Relaxed crystal structures

HfSnS3 (R-3), relaxed in HSE06+D3:
{"group": "R-3", "cell": {"a": 6.537, "c": 18.987}, "sites": [["Hf", "6c", 0, 0, 0.1582], ["Sn", "6c", 0, 0, 0.3601], ["S", "18f", 0.3209, 0.0349, 0.2437]]}

BaSnS2 (P21/c), relaxed in HSE06+D3:
{"group": "P2_1/c", "cell": {"a": 6.34, "b": 9.534, "c": 7.908, "beta": 116.39}, "sites": [["Ba", "4e", 0.5882, 0.8724, 0.3178], ["Sn", "4e", 0.0044, 0.8746, 0.8115], ["S", "4e", 0.2364, 0.8282, 0.5122], ["S", "4e", 0.2548, 0.0747, 1.0003]]}

MgSnS2 (R-3m), relaxed in HSE06+D3:
{"group": "R-3m", "cell": {"a": 3.828, "c": 19.219}, "sites": [["Mg", "3a", 0, 0, 0], ["Sn", "3b", 0, 0, 0.5], ["S", "6c", 0, 0, 0.2607]]}

CaSnS2 (P21/m), relaxed in HSE06+D3:
{"group": "P2_1/m", "cell": {"a": 4.083, "b": 3.966, "c": 11.244, "beta": 96.41}, "sites": [["Ca", "2e", 0.7096, 0.75, 0.3777], ["Sn", "2e", 0.1814, 0.25, 0.1174], ["S", "2e", 0.5994, 0.75, 0.1372], ["S", "2e", 0.2073, 0.25, 0.3705]]}

HfSnS3 (P21/m), relaxed in HSE06+D3:
{"group": "P2_1/m", "cell": {"a": 11.216, "b": 3.675, "c": 5.919, "beta": 108.83}, "sites": [["Hf", "2e", 0.1456, 0.25, 0.1033], ["Sn", "2e", 0.4413, 0.75, 0.2629], ["S", "2e", 0.9454, 0.25, 0.2045], ["S", "2e", 0.2421, 0.75, 0.4008], ["S", "2e", 0.3399, 0.25, 0.9619]]}

Lu2Sn2S5 (P-3m1), relaxed in HSE06+D3:
{"group": "P-3m1", "cell": {"a": 3.939, "c": 15.621}, "sites": [["Lu", "2c", 0, 0, 0.331], ["Sn", "2d", "1/3", "2/3", 0.1092], ["S", "1a", 0, 0, 0], ["S", "2d", "1/3", "2/3", 0.7795], ["S", "2d", "1/3", "2/3", 0.4066]]}

Sr2SnS3 (P-3m1), relaxed in HSE06+D3:
{"group": "P-3m1", "cell": {"a": 4.162, "c": 10.218}, "sites": [["Sr", "2d", "1/3", "2/3", 0.3308], ["Sn", "1a", 0, 0, 0], ["S", "1b", 0, 0, 0.5], ["S", "2d", "1/3", "2/3", 0.8369]]}

Sr2SnS3 (P21/m), relaxed in HSE06+D3:
{"group": "P2_1/m", "cell": {"a": 4.231, "b": 4.135, "c": 17.422, "beta": 92.33}, "sites": [["Sr", "2e", 0.7063, 0.75, 0.2445], ["Sr", "2e", 0.2358, 0.25, 0.4143], ["Sn", "2e", 0.1962, 0.25, 0.0747], ["S", "2e", 0.5816, 0.75, 0.0826], ["S", "2e", 0.2058, 0.25, 0.242], ["S", "2e", 0.7357, 0.75, 0.4153]]}

HfSnS4 (P2/c), relaxed in HSE06+D3:
{"group": "P2/c", "cell": {"a": 5.749, "b": 7.273, "c": 6.251, "beta": 90.59}, "sites": [["Sn", "2e", 0, 0.1227, 0.25], ["Hf", "2e", 0, 0.6177, 0.25], ["S", "4g", 0.2504, 0.126, 0.582], ["S", "4g", 0.2541, 0.6229, 0.5827]]}

PbSnS2 (P21/c), relaxed in HSE06+D3:
{"group": "P2_1/c", "cell": {"a": 8.109, "b": 4.196, "c": 11.254, "beta": 89.32}, "sites": [["Sn", "4e", 0.1227, 0.1142, 0.1207], ["Pb", "4e", 0.6301, 0.0947, 0.1192], ["S", "4e", 0.1182, 0.4694, 0.848], ["S", "4e", 0.63, 0.4754, 0.8584]]}

ThSn2S4 (I4/mmm), relaxed in HSE06+D3:
{"group": "I4/mmm", "cell": {"a": 4.712, "c": 15.003}, "sites": [["Th", "2a", 0, 0, 0], ["Sn", "4e", 0, 0, 0.306], ["S", "8g", 0, 0.5, 0.1098]]}

HfSnS3 (P21/m), relaxed in r2SCAN+rVV10:
{"group": "P2_1/m", "cell": {"a": 11.346, "b": 3.696, "c": 6.179, "beta": 108.58}, "sites": [["Hf", "2e", 0.1451, 0.25, 0.101], ["Sn", "2e", 0.4402, 0.75, 0.2622], ["S", "2e", 0.9447, 0.25, 0.1936], ["S", "2e", 0.2393, 0.75, 0.387], ["S", "2e", 0.3409, 0.25, 0.9715]]}
